Relaxed point defects in TeZnSe3Mg3 (P3m1)

Each is one defect in a periodic cell, named by the atoms that it adds and removes. Nearby atoms may have rearranged, and its site needn't be the most stable one. Unless it was free, the lattice is the bulk crystal's, which may come from another functional.

One interstitial Te atom (Mg21Se21Te8Zn7, charge -2), relaxed in r2SCAN+rVV10:
57
Lattice="-8.4748 -7.3394 0 -10.5935 3.6697 0 0 0 -13.7229" pbc="T T T"
Te -4.228 -0.022 -13.591
Zn -8.472 2.439 -12.851
Zn -12.752 -4.861 -12.759
Zn -8.469 -4.908 -12.839
Zn -6.371 -1.293 -12.759
Zn -14.828 -1.245 -12.845
Zn -10.59 -1.234 -12.769
Zn -2.042 -1.217 -12.747
Se -8.511 -4.891 -10.435
Se -14.795 -1.222 -10.441
Se -8.471 2.396 -10.448
Se -12.767 -4.876 -10.311
Se -6.363 -1.304 -10.313
Se -10.594 -1.237 -10.33
Se -2.057 -1.207 -10.3
Mg -10.588 -3.708 -9.594
Mg -12.737 -0.011 -9.591
Mg -8.458 0.007 -9.596
Mg -4.24 -0.022 -9.583
Mg -19.04 -3.665 -9.281
Mg -14.856 -3.68 -9.284
Mg -6.357 -3.727 -9.302
Te -16.937 -2.475 -7.861
Se -10.347 -3.665 -7.029
Se -12.816 -0.235 -7.022
Se -4.246 -0.032 -7.027
Se -8.625 0.197 -7.027
Se -14.354 -4.037 -6.659
Se -6.318 -3.116 -6.69
Se -0.539 -0.215 -6.643
Mg -8.245 -4.932 -6.241
Mg -14.966 -1.422 -6.243
Mg -10.595 -1.243 -6.242
Mg -8.564 2.647 -6.229
Mg -12.216 -5.09 -6.057
Mg -6.468 -0.742 -6.057
Mg -2.5 -1.569 -6.046
Se -8.427 -4.9 -3.628
Se -14.845 -1.275 -3.637
Se -10.594 -1.245 -3.644
Se -8.495 2.455 -3.625
Se -12.544 -4.973 -3.484
Se -2.246 -1.356 -3.474
Se -6.384 -1.078 -3.486
Mg -14.763 -3.749 -2.97
Mg -0.078 -0.04 -2.968
Mg -6.331 -3.61 -2.945
Mg -10.49 -3.664 -2.781
Mg -12.735 -0.124 -2.781
Mg -8.548 0.045 -2.785
Mg -4.235 -0.022 -2.629
Te -14.829 -3.696 -0.116
Te -6.353 -3.687 -0.102
Te -10.595 3.656 -0.118
Te -10.609 -3.676 -0.004
Te -12.693 -0.007 -0.002
Te -8.476 -0.042 -0.013

One interstitial Te atom (Mg21Se21Te8Zn7, charge -1, atomic moments summing to 0.6 μB), relaxed in r2SCAN+rVV10:
57
Lattice="-8.4748 -7.3394 0 -10.5935 3.6697 0 0 0 -13.7229" pbc="T T T"
Te -8.47 0.015 -13.704
Te -4.22 -0.005 -13.638
Zn -14.814 -1.214 -12.852
Zn -12.726 -4.864 -12.764
Zn -8.472 -4.881 -12.849
Zn -10.575 -1.224 -12.765
Zn -6.357 -1.241 -12.777
Zn -2.065 -1.212 -12.758
Zn -8.478 2.49 -12.78
Se -8.502 -4.853 -10.433
Se -14.782 -1.186 -10.441
Se -12.738 -4.867 -10.318
Se -10.58 -1.212 -10.325
Se -6.364 -1.207 -10.334
Se -2.062 -1.191 -10.315
Se -8.47 2.489 -10.341
Mg -10.585 -3.675 -9.59
Mg -12.713 0.014 -9.591
Mg -4.22 -0.001 -9.579
Mg -8.472 0.051 -9.576
Mg -6.348 -3.64 -9.489
Mg -14.807 -3.624 -9.357
Mg -8.477 -7.27 -9.337
Te -16.912 -2.297 -7.786
Se -10.43 -3.716 -7.016
Se -12.786 -0.279 -7.025
Se -4.224 -0.135 -7.016
Se -8.634 0.145 -7.01
Se -14.461 -4.133 -6.763
Se -6.351 -3.218 -6.799
Se -0.465 -0.267 -6.744
Mg -8.38 -4.992 -6.184
Mg -14.838 -1.524 -6.179
Mg -10.587 -1.294 -6.204
Mg -8.571 2.591 -6.192
Mg -12.312 -5.155 -6.08
Mg -6.48 -0.791 -6.091
Mg -2.42 -1.615 -6.049
Se -8.444 -4.928 -3.607
Se -14.841 -1.291 -3.615
Se -10.589 -1.257 -3.623
Se -8.493 2.446 -3.607
Se -12.601 -4.972 -3.522
Se -2.212 -1.343 -3.498
Se -6.394 -1.147 -3.54
Mg -14.788 -3.752 -2.88
Mg -6.343 -3.652 -2.895
Mg -10.651 3.616 -2.882
Mg -10.529 -3.686 -2.792
Mg -12.723 -0.111 -2.777
Mg -8.53 0.025 -2.771
Mg -4.25 -0.041 -2.686
Te -8.474 -7.334 -0.065
Te -14.83 -3.681 -0.054
Te -6.349 -3.663 -0.075
Te -10.606 -3.658 -0.011
Te -12.679 0.006 -0.003

One interstitial Mg atom (Mg22Se21Te7Zn7, charge +1, atomic moments summing to 0.4 μB), relaxed in r2SCAN+rVV10:
57
Lattice="-8.4748 -7.3394 0 -10.5935 3.6697 0 0 0 -13.7229" pbc="T T T"
Te -8.479 -7.323 -13.719
Zn -8.609 -4.791 -12.898
Zn -14.757 -1.184 -12.896
Zn -8.5 2.276 -12.904
Zn -12.737 -4.924 -12.77
Zn -10.601 -1.21 -12.765
Zn -6.294 -1.215 -12.767
Zn -2.131 -1.195 -12.76
Mg -16.959 -2.46 -11.743
Se -8.443 -4.885 -10.361
Se -8.462 2.466 -10.365
Se -12.695 -4.895 -10.329
Se -14.837 -1.239 -10.345
Se -10.602 -1.203 -10.33
Se -6.337 -1.212 -10.327
Se -2.127 -1.219 -10.32
Mg -14.771 -3.704 -9.464
Mg -10.604 -3.64 -9.534
Mg -6.339 -3.611 -9.468
Mg -12.698 0.02 -9.509
Mg -8.466 -0.028 -9.541
Mg -4.23 0.009 -9.521
Mg -0.042 -0.022 -9.486
Se -10.585 -3.67 -6.975
Se -12.713 0.007 -6.952
Se -8.473 0.006 -6.982
Se -4.23 0.004 -6.966
Se -8.47 -7.335 -6.947
Se -14.833 -3.67 -6.929
Se -6.356 -3.67 -6.932
Mg -12.698 -4.894 -6.165
Mg -10.589 -1.22 -6.182
Mg -6.351 -1.205 -6.174
Mg -2.121 -1.218 -6.155
Mg -8.479 2.437 -6.15
Mg -8.482 -4.887 -6.148
Mg -14.821 -1.216 -6.146
Se -12.708 -4.895 -3.601
Se -8.482 -4.89 -3.578
Se -14.833 -1.226 -3.576
Se -10.595 -1.218 -3.614
Se -6.347 -1.211 -3.612
Se -2.123 -1.219 -3.587
Se -8.489 2.437 -3.582
Mg -14.833 -3.688 -2.858
Mg -10.605 -3.658 -2.851
Mg -6.361 -3.654 -2.858
Mg -12.707 0.001 -2.843
Mg -8.472 -0.018 -2.847
Mg -4.239 0.004 -2.825
Mg -0.007 0 -2.833
Te -14.847 -3.724 -0.031
Te -10.702 -3.621 -0.037
Te -6.377 -3.642 -0.032
Te -8.45 -0.123 -0.037
Te -12.671 0.042 -0.02
Te -4.22 -0.002 -0.018

Se in place of one Mg atom (Mg20Se22Te7Zn7, charge +2), relaxed in r2SCAN+rVV10:
56
Lattice="-8.4748 -7.3394 0 -10.5935 3.6697 0 0 0 -13.7229" pbc="T T T"
Te -6.337 -3.654 -13.69
Te -14.833 -3.634 -13.69
Te -10.651 -3.647 -13.688
Te -12.714 -0.017 -13.699
Te -8.487 -0.034 -13.691
Te -4.279 0.035 -13.69
Zn -8.497 -4.721 -12.766
Zn -2.277 -1.292 -12.759
Zn -8.354 2.369 -12.758
Zn -12.738 -4.877 -12.698
Zn -14.84 -1.206 -12.692
Zn -10.606 -1.207 -12.695
Zn -6.363 -1.22 -12.7
Se -12.744 -4.881 -10.274
Se -8.498 -4.902 -10.345
Se -14.844 -1.2 -10.27
Se -10.602 -1.219 -10.272
Se -6.372 -1.215 -10.273
Se -2.112 -1.204 -10.342
Se -8.514 2.471 -10.341
Mg -8.492 -7.325 -9.512
Mg -14.864 -3.654 -9.517
Mg -10.612 -3.673 -9.516
Mg -6.387 -3.668 -9.516
Mg -12.715 0.016 -9.513
Mg -8.489 0.021 -9.518
Mg -4.244 0.004 -9.525
Se -8.483 -7.335 -6.939
Se -14.859 -3.667 -6.94
Se -10.597 -3.676 -6.936
Se -6.389 -3.676 -6.935
Se -12.717 0.014 -6.936
Se -8.479 0.017 -6.94
Se -4.233 -0.004 -6.949
Mg -12.731 -4.89 -6.193
Mg -8.494 -4.901 -6.191
Mg -14.843 -1.212 -6.188
Mg -10.595 -1.22 -6.185
Mg -6.359 -1.22 -6.192
Mg -2.12 -1.213 -6.202
Mg -8.494 2.455 -6.196
Se -12.762 -4.888 -3.607
Se -14.826 -1.208 -3.603
Se -10.588 -1.236 -3.599
Se -6.343 -1.236 -3.605
Se -2.196 -1.236 -3.55
Se -8.502 -4.828 -3.509
Se -8.442 2.401 -3.531
Mg -14.791 -3.606 -2.753
Mg -12.697 -0.068 -2.766
Se -8.47 -7.309 -2.658
Mg -10.726 -3.635 -2.742
Mg -6.271 -3.633 -2.742
Mg -8.475 -0.112 -2.745
Mg -4.32 0.06 -2.743
Te -8.483 -7.318 -0.011

Se in place of one Mg atom (Mg20Se22Te7Zn7, charge -2), loosely relaxed in r2SCAN+rVV10:
56
Lattice="-8.4748 -7.3394 0 -10.5935 3.6697 0 0 0 -13.7229" pbc="T T T"
Te -14.807 -3.677 -13.663
Te -10.535 -3.692 -13.688
Te -6.315 -3.646 -13.674
Te -8.431 0.015 -13.67
Te -12.656 -0.001 -13.596
Zn -8.409 -4.977 -12.766
Zn -12.67 -4.9 -12.776
Zn -6.29 -1.19 -12.767
Zn -1.982 -1.121 -12.798
Zn -14.804 -1.219 -12.745
Zn -10.515 -1.246 -12.746
Zn -8.508 2.495 -12.747
Se -12.668 -4.87 -10.298
Se -8.418 -4.851 -10.292
Se -14.79 -1.205 -10.271
Se -10.53 -1.223 -10.275
Se -6.295 -1.197 -10.29
Se -2.084 -1.195 -10.321
Se -8.408 2.445 -10.283
Mg -19.012 -3.651 -9.575
Mg -14.787 -3.655 -9.476
Mg -10.546 -3.671 -9.481
Mg -6.307 -3.637 -9.467
Mg -12.652 0.029 -9.513
Mg -8.415 0.01 -9.476
Mg -4.183 0.027 -9.48
Se -18.976 -3.627 -7.038
Se -12.625 0.089 -6.962
Se -10.546 -3.655 -6.916
Se -14.788 -3.608 -6.919
Se -6.294 -3.608 -6.901
Se -8.416 0.029 -6.915
Se -4.192 0.061 -6.919
Mg -8.415 -4.896 -6.064
Mg -12.684 -4.843 -6.075
Mg -10.557 -1.188 -6.124
Mg -14.739 -1.139 -6.089
Mg -6.294 -1.167 -6.039
Mg -2.008 -1.053 -5.966
Mg -8.441 2.491 -6.043
Se -2.97 -2.007 -3.722
Se -8.407 -4.824 -3.553
Se -10.578 -1.298 -3.553
Se -1.606 0.049 -3.587
Se -8.683 2.467 -3.551
Se -12.841 -4.718 -3.524
Se -14.959 -1.342 -3.531
Se -6.422 -1.073 -3.489
Mg -15.083 -3.771 -2.769
Mg -10.549 -3.764 -2.817
Mg -6.359 -3.552 -2.785
Mg -8.554 0.109 -2.789
Mg -4.149 0.14 -2.846
Mg -12.736 -0.405 -2.606
Te -18.993 -3.662 -0.088
Te -4.175 -0.001 -0.003

Se in place of one Mg atom (Mg20Se22Te7Zn7, charge -4), loosely relaxed in r2SCAN+rVV10:
56
Lattice="-8.4748 -7.3394 0 -10.5935 3.6697 0 0 0 -13.7229" pbc="T T T"
Te -8.439 -0.036 -13.671
Te -14.806 -3.757 -13.646
Te -12.648 -0.068 -13.638
Zn -8.398 -4.988 -12.851
Zn -12.61 -4.926 -12.779
Zn -14.79 -1.274 -12.766
Zn -10.518 -1.323 -12.767
Zn -6.261 -1.232 -12.822
Zn -1.994 -1.205 -12.762
Zn -8.488 2.423 -12.7
Se -8.405 -4.925 -10.363
Se -12.643 -4.957 -10.293
Se -14.745 -1.313 -10.292
Se -10.549 -1.29 -10.283
Se -6.283 -1.253 -10.335
Se -2.098 -1.289 -10.283
Se -8.408 2.359 -10.236
Mg -10.525 -3.743 -9.475
Mg -6.268 -3.72 -9.538
Mg -10.55 3.62 -9.546
Mg -14.765 -3.751 -9.426
Mg -12.661 -0.052 -9.393
Mg -8.413 -0.099 -9.442
Mg -4.189 -0.056 -9.367
Se -6.291 -3.808 -7.04
Se -10.568 3.579 -7.032
Se -14.785 -3.769 -6.885
Se -10.583 -3.741 -6.947
Se -8.477 -0.1 -6.893
Se -12.692 0.03 -6.859
Se -4.353 -0.102 -6.838
Mg -10.624 -1.295 -6.073
Mg -14.802 -1.274 -6.046
Mg -8.495 2.377 -6.04
Mg -12.631 -5.015 -5.942
Mg -8.503 -5.059 -5.817
Mg -6.602 -1.515 -5.701
Mg -2.125 -0.961 -5.68
Se -9.972 -6.293 -3.98
Se -7.934 -3.338 -4.033
Se -3.232 -2.01 -3.569
Se -8.939 2.48 -3.564
Se -12.877 -4.481 -3.453
Se -15.135 -1.546 -3.507
Se -10.733 -1.247 -3.513
Se -6.261 -0.406 -3.362
Mg -10.322 -3.844 -3.108
Mg -5.68 -2.94 -2.885
Mg -3.796 0.404 -2.908
Mg -15.237 -3.952 -2.774
Mg -8.657 0.1 -2.835
Mg -12.962 -0.486 -2.713
Te -10.499 -3.736 -0.082
Te -6.257 -3.677 -0.052
Te -10.514 3.605 -0.064
Te -4.114 -0.013 0

Se in place of one Mg atom (Mg20Se22Te7Zn7, charge +1, atomic moments summing to 0.6 μB), relaxed in r2SCAN+rVV10:
56
Lattice="-8.4748 -7.3394 0 -10.5935 3.6697 0 0 0 -13.7229" pbc="T T T"
Te -10.632 -3.655 -13.676
Te -14.828 -3.645 -13.692
Te -6.343 -3.648 -13.708
Te -8.501 -0.006 -13.679
Te -8.495 -7.322 -13.63
Zn -8.473 -4.768 -12.752
Zn -2.277 -1.29 -12.79
Zn -8.403 2.424 -12.751
Zn -12.734 -4.883 -12.707
Zn -14.839 -1.203 -12.726
Zn -10.614 -1.208 -12.708
Zn -6.365 -1.209 -12.742
Se -2.117 -1.203 -10.356
Se -12.739 -4.886 -10.276
Se -8.493 -4.888 -10.317
Se -14.848 -1.204 -10.291
Se -10.614 -1.213 -10.277
Se -6.37 -1.218 -10.301
Se -8.503 2.462 -10.315
Mg -8.493 -7.327 -9.502
Mg -14.857 -3.656 -9.515
Mg -10.617 -3.665 -9.513
Mg -6.378 -3.662 -9.507
Mg -12.729 0.022 -9.518
Mg -8.488 0.007 -9.52
Mg -4.246 -0.002 -9.528
Se -4.253 -0.014 -6.962
Se -14.866 -3.679 -6.944
Se -10.618 -3.678 -6.943
Se -6.391 -3.682 -6.934
Se -12.738 0.002 -6.95
Se -8.498 -0.008 -6.947
Se -0.032 -0.009 -6.936
Mg -12.741 -4.907 -6.176
Mg -8.51 -4.909 -6.18
Mg -14.852 -1.227 -6.165
Mg -10.622 -1.226 -6.163
Mg -6.372 -1.225 -6.166
Mg -8.512 2.438 -6.191
Mg -2.15 -1.23 -6.121
Se -12.744 -4.913 -3.601
Se -8.532 -4.72 -3.551
Se -14.865 -1.252 -3.589
Se -10.647 -1.23 -3.585
Se -6.367 -1.217 -3.591
Se -2.183 -1.24 -3.575
Se -8.371 2.316 -3.566
Mg -14.795 -3.669 -2.769
Mg -6.311 -3.626 -2.781
Mg -12.76 0.011 -2.824
Mg -4.252 -0.007 -2.807
Mg -10.739 -3.631 -2.737
Mg -8.516 -0.136 -2.738
Se -18.637 -3.408 -2.52
Te -12.718 -0.021 -0.005
Te -4.281 0.038 0

Se in place of one Mg atom (Mg20Se22Te7Zn7, charge -1, atomic moments summing to 0.6 μB), relaxed in r2SCAN+rVV10:
56
Lattice="-8.4748 -7.3394 0 -10.5935 3.6697 0 0 0 -13.7229" pbc="T T T"
Te -14.829 -3.671 -13.7
Te -10.582 -3.682 -13.683
Te -6.348 -3.672 -13.651
Te -8.459 -0.012 -13.704
Te -4.219 -0.002 -13.676
Te -12.696 0.008 -13.631
Zn -12.712 -4.885 -12.762
Zn -8.471 -4.947 -12.767
Zn -10.559 -1.228 -12.759
Zn -6.346 -1.208 -12.757
Zn -2.051 -1.161 -12.756
Zn -8.488 2.448 -12.803
Zn -14.822 -1.23 -12.749
Se -12.72 -4.881 -10.296
Se -8.466 -4.899 -10.296
Se -14.83 -1.228 -10.288
Se -10.569 -1.231 -10.296
Se -6.354 -1.211 -10.293
Se -2.111 -1.222 -10.287
Se -8.492 2.442 -10.326
Mg -14.858 -3.68 -9.513
Mg -10.585 -3.679 -9.514
Mg -6.352 -3.661 -9.51
Mg -12.697 -0.015 -9.53
Mg -8.467 0.009 -9.489
Mg -4.233 0.006 -9.518
Mg -10.588 3.667 -9.486
Se -12.683 -0.038 -6.964
Se -4.218 0.014 -6.951
Se -14.862 -3.675 -6.949
Se -10.575 -3.689 -6.947
Se -6.326 -3.651 -6.94
Se -8.454 -0.008 -6.921
Se -10.586 3.667 -6.914
Mg -12.725 -4.871 -6.159
Mg -2.107 -1.251 -6.166
Mg -8.441 -4.888 -6.106
Mg -14.814 -1.23 -6.127
Mg -10.566 -1.244 -6.11
Mg -6.325 -1.209 -6.083
Mg -8.475 2.427 -6.008
Se -2.51 -1.589 -3.655
Se -12.778 -4.774 -3.604
Se -8.349 -4.566 -3.582
Se -14.823 -1.275 -3.557
Se -10.547 -1.268 -3.549
Se -6.286 -1.125 -3.526
Se -8.576 2.431 -3.515
Se -9.597 -6.884 -3.024
Mg -14.98 -3.737 -2.814
Mg -10.587 -3.737 -2.779
Mg -8.446 0.043 -2.819
Mg -4.127 0.158 -2.763
Mg -6.193 -3.542 -2.715
Mg -12.663 -0.22 -2.682
Te -19.056 -3.669 -0.07

Se in place of one Mg atom (Mg20Se22Te7Zn7, charge -3, atomic moments summing to 0.6 μB), loosely relaxed in r2SCAN+rVV10:
56
Lattice="-8.4748 -7.3394 0 -10.5935 3.6697 0 0 0 -13.7229" pbc="T T T"
Te -8.432 -0.014 -13.674
Te -14.83 -3.699 -13.617
Te -12.655 -0.029 -13.64
Zn -8.393 -4.965 -12.842
Zn -12.65 -4.903 -12.777
Zn -10.525 -1.278 -12.769
Zn -6.281 -1.223 -12.772
Zn -1.987 -1.159 -12.814
Zn -14.8 -1.215 -12.716
Zn -8.528 2.459 -12.723
Se -12.657 -4.9 -10.298
Se -8.4 -4.875 -10.345
Se -10.542 -1.26 -10.286
Se -6.292 -1.23 -10.29
Se -2.078 -1.236 -10.333
Se -8.416 2.409 -10.262
Se -14.773 -1.238 -10.244
Mg -19.02 -3.669 -9.568
Mg -14.782 -3.697 -9.452
Mg -10.527 -3.71 -9.473
Mg -12.643 0.002 -9.454
Mg -8.423 -0.036 -9.469
Mg -4.173 -0.006 -9.474
Mg -6.299 -3.675 -9.432
Se -10.507 3.637 -7.041
Se -14.784 -3.676 -6.907
Se -10.558 -3.704 -6.918
Se -6.328 -3.697 -6.884
Se -8.418 -0.045 -6.917
Se -4.188 0.011 -6.929
Se -12.632 0.076 -6.913
Mg -10.574 -1.242 -6.105
Mg -12.667 -4.916 -6.001
Mg -14.749 -1.183 -6.049
Mg -6.28 -1.244 -6.013
Mg -8.445 2.422 -6.045
Mg -8.542 -5.046 -5.846
Mg -2.014 -1.012 -5.781
Se -10 -6.451 -3.863
Se -3.204 -2.021 -3.72
Se -8.914 2.434 -3.569
Se -13.003 -4.684 -3.478
Se -8.08 -4.133 -3.542
Se -14.934 -1.558 -3.515
Se -10.662 -1.37 -3.548
Se -6.421 -0.798 -3.498
Mg -10.548 -3.962 -2.944
Mg -5.762 -3.204 -2.868
Mg -4.009 0.23 -2.879
Mg -8.678 0.065 -2.811
Mg -15.284 -3.908 -2.706
Mg -12.81 -0.392 -2.703
Te -18.997 -3.683 -0.112
Te -10.535 -3.716 -0.026
Te -6.258 -3.647 -0.01
Te -4.164 -0.002 -0.005

Se in place of one Zn atom (Mg21Se22Te7Zn6, charge +2), loosely relaxed in r2SCAN+rVV10:
56
Lattice="-8.4748 -7.3394 0 -10.5935 3.6697 0 0 0 -13.7229" pbc="T T T"
Se -8.455 -4.847 -12.816
Zn -12.767 -4.99 -12.693
Zn -14.769 -1.298 -12.686
Zn -10.608 -1.151 -12.727
Zn -2.183 -1.236 -12.683
Zn -6.392 -1.148 -12.707
Zn -8.37 2.428 -12.694
Se -12.713 -4.905 -10.287
Se -14.83 -1.237 -10.282
Se -10.601 -1.22 -10.31
Se -6.362 -1.226 -10.294
Se -2.128 -1.225 -10.276
Se -8.461 2.443 -10.285
Se -8.476 -4.889 -10.104
Mg -14.827 -3.683 -9.471
Mg -10.659 -3.63 -9.453
Mg -12.712 -0.004 -9.492
Mg -8.48 -0.009 -9.497
Mg -4.245 -0.007 -9.479
Mg -10.59 3.595 -9.463
Mg -6.296 -3.636 -9.446
Se -14.828 -3.675 -6.923
Se -10.598 -3.664 -6.906
Se -6.348 -3.664 -6.9
Se -12.709 0.001 -6.939
Se -8.478 -0.001 -6.945
Se -4.238 -0.005 -6.93
Se -10.591 3.661 -6.918
Mg -8.474 -4.896 -6.171
Mg -14.814 -1.23 -6.155
Mg -10.593 -1.206 -6.15
Mg -2.126 -1.229 -6.154
Mg -8.465 2.438 -6.152
Mg -12.719 -4.903 -6.148
Mg -6.361 -1.204 -6.149
Se -12.72 -4.899 -3.57
Se -8.477 -4.898 -3.58
Se -14.821 -1.232 -3.578
Se -10.597 -1.206 -3.572
Se -6.363 -1.204 -3.571
Se -2.129 -1.223 -3.576
Se -8.467 2.445 -3.573
Mg -10.596 -3.664 -2.962
Mg -6.352 -3.665 -2.977
Mg -10.594 3.659 -2.926
Mg -14.831 -3.673 -2.842
Mg -12.718 0.005 -2.846
Mg -8.479 0.005 -2.833
Mg -4.238 -0.001 -2.836
Te -10.691 -3.632 -0.055
Te -6.238 -3.628 -0.066
Te -14.782 -3.684 -0.004
Te -12.746 0.018 -0.007
Te -8.504 0.009 -0.003
Te -4.251 -0.041 -0.004
Te -10.573 3.537 -0.026

Se in place of one Zn atom (Mg21Se22Te7Zn6, charge +1, atomic moments summing to 0.6 μB), loosely relaxed in r2SCAN+rVV10:
56
Lattice="-8.4748 -7.3394 0 -10.5935 3.6697 0 0 0 -13.7229" pbc="T T T"
Te -14.815 -3.679 -13.703
Te -12.769 0.029 -13.69
Te -8.475 -0.02 -13.692
Te -4.24 0.007 -13.697
Se -8.455 -4.818 -13.269
Zn -12.757 -4.935 -12.687
Zn -6.356 -1.171 -12.69
Zn -2.169 -1.209 -12.686
Zn -10.613 -1.131 -12.697
Zn -8.392 2.413 -12.689
Zn -14.794 -1.3 -12.649
Se -12.706 -4.896 -10.274
Se -10.609 -1.237 -10.28
Se -6.352 -1.249 -10.274
Se -2.112 -1.226 -10.272
Se -8.475 2.433 -10.274
Se -14.844 -1.235 -10.247
Se -8.481 -4.907 -10.11
Mg -14.833 -3.692 -9.483
Mg -10.583 -3.684 -9.454
Mg -12.717 -0.004 -9.496
Mg -8.478 -0.022 -9.511
Mg -4.237 -0.01 -9.498
Mg -10.589 3.668 -9.456
Mg -6.38 -3.691 -9.443
Se -14.836 -3.684 -6.927
Se -10.615 -3.653 -6.885
Se -6.332 -3.662 -6.875
Se -12.711 -0.001 -6.938
Se -8.471 -0.012 -6.949
Se -4.235 0 -6.939
Se -10.592 3.632 -6.889
Mg -8.478 -4.903 -6.2
Mg -14.808 -1.241 -6.152
Mg -12.724 -4.902 -6.145
Mg -10.592 -1.199 -6.145
Mg -6.352 -1.204 -6.147
Mg -2.134 -1.234 -6.144
Mg -8.466 2.423 -6.143
Se -12.728 -4.906 -3.573
Se -8.48 -4.899 -3.587
Se -14.802 -1.247 -3.58
Se -10.595 -1.184 -3.571
Se -6.363 -1.195 -3.573
Se -2.145 -1.228 -3.571
Se -8.46 2.438 -3.569
Mg -6.338 -3.668 -2.971
Mg -10.608 -3.651 -2.942
Mg -10.598 3.647 -2.896
Mg -14.83 -3.68 -2.811
Mg -12.719 0.007 -2.801
Mg -8.475 0.005 -2.792
Mg -4.242 0 -2.799
Te -6.143 -3.583 -0.109
Te -10.765 -3.543 -0.088
Te -10.564 3.472 -0.051

Te in place of one Mg atom (Mg20Se21Te8Zn7, charge +1, atomic moments summing to 0.6 μB), relaxed in r2SCAN+rVV10:
56
Lattice="-8.4748 -7.3394 0 -10.5935 3.6697 0 0 0 -13.7229" pbc="T T T"
Te -14.828 -3.67 -13.709
Te -10.611 -3.673 -13.683
Te -6.344 -3.673 -13.719
Te -8.49 -0.02 -13.687
Te -4.268 0.015 -13.715
Te -0.032 -0.02 -13.512
Zn -2.268 -1.303 -12.751
Zn -14.83 -1.222 -12.754
Zn -6.357 -1.227 -12.759
Zn -12.72 -4.893 -12.737
Zn -8.459 -4.784 -12.734
Zn -10.607 -1.217 -12.738
Zn -8.383 2.403 -12.724
Se -12.724 -4.896 -10.304
Se -8.48 -4.892 -10.297
Se -14.833 -1.218 -10.315
Se -10.608 -1.216 -10.303
Se -6.353 -1.229 -10.316
Se -2.112 -1.217 -10.317
Se -8.48 2.446 -10.288
Mg -14.829 -3.661 -9.525
Mg -10.612 -3.663 -9.539
Mg -6.352 -3.667 -9.528
Mg -12.722 0.004 -9.517
Mg -8.474 -0.021 -9.537
Mg -4.241 -0.004 -9.531
Mg -0.002 0.002 -9.49
Se -14.842 -3.673 -6.958
Se -10.629 -3.663 -6.975
Se -6.36 -3.674 -6.96
Se -8.487 -0.039 -6.97
Se -4.245 -0.009 -6.964
Se -12.731 0.006 -6.948
Se -0.004 0 -6.913
Mg -8.473 2.408 -6.251
Mg -12.727 -4.905 -6.184
Mg -8.502 -4.865 -6.248
Mg -14.841 -1.229 -6.171
Mg -10.619 -1.225 -6.17
Mg -6.356 -1.229 -6.17
Mg -2.139 -1.223 -6.145
Se -12.707 -4.909 -3.61
Se -8.557 -4.565 -3.648
Se -14.868 -1.268 -3.594
Se -10.658 -1.191 -3.593
Se -6.318 -1.225 -3.597
Se -2.169 -1.232 -3.579
Se -8.254 2.205 -3.648
Mg -14.768 -3.691 -2.781
Mg -6.304 -3.625 -2.789
Mg -12.774 0.009 -2.808
Mg -4.24 0.015 -2.785
Mg -10.748 -3.58 -2.737
Mg -8.485 -0.197 -2.736
Te -18.59 -3.402 -2.582
Te -12.72 -0.026 -0.004

Te in place of one Zn atom (Mg21Se21Te8Zn6, charge +2), relaxed in r2SCAN+rVV10:
56
Lattice="-8.4748 -7.3394 0 -10.5935 3.6697 0 0 0 -13.7229" pbc="T T T"
Te -14.828 -3.675 -13.721
Te -8.478 -0.007 -13.72
Te -4.235 -0.002 -13.713
Te -8.467 -4.854 -12.794
Zn -12.789 -4.94 -12.693
Zn -14.763 -1.287 -12.69
Zn -2.193 -1.243 -12.685
Zn -10.598 -1.125 -12.721
Zn -6.359 -1.135 -12.701
Zn -8.392 2.409 -12.693
Se -12.703 -4.893 -10.288
Se -14.843 -1.23 -10.286
Se -10.596 -1.236 -10.308
Se -6.357 -1.244 -10.292
Se -2.115 -1.222 -10.28
Se -8.477 2.441 -10.286
Se -8.477 -4.899 -9.907
Mg -14.832 -3.683 -9.493
Mg -12.712 -0.008 -9.512
Mg -8.475 -0.015 -9.508
Mg -4.241 -0.004 -9.5
Mg -10.665 -3.629 -9.39
Mg -6.288 -3.638 -9.383
Mg -10.591 3.579 -9.398
Se -12.709 -0.002 -6.96
Se -8.468 -0.008 -6.958
Se -4.235 0.001 -6.951
Se -14.833 -3.679 -6.946
Se -10.593 3.633 -6.858
Se -10.615 -3.653 -6.848
Se -6.326 -3.66 -6.842
Mg -8.473 -4.901 -6.183
Mg -14.792 -1.247 -6.151
Mg -10.591 -1.183 -6.151
Mg -2.148 -1.243 -6.152
Mg -12.739 -4.909 -6.147
Mg -6.35 -1.19 -6.148
Mg -8.45 2.421 -6.15
Se -12.737 -4.91 -3.575
Se -8.477 -4.901 -3.58
Se -14.8 -1.249 -3.58
Se -10.592 -1.183 -3.579
Se -6.358 -1.192 -3.576
Se -2.153 -1.236 -3.58
Se -8.455 2.433 -3.578
Mg -6.334 -3.664 -3.052
Mg -10.611 -3.654 -3.04
Mg -10.6 3.639 -3.001
Mg -14.834 -3.68 -2.828
Mg -12.715 0.002 -2.834
Mg -8.473 0.002 -2.823
Mg -4.24 0 -2.819
Te -6.149 -3.568 -0.15
Te -10.787 -3.56 -0.144
Te -10.586 3.438 -0.11
Te -12.734 0.014 -0.003
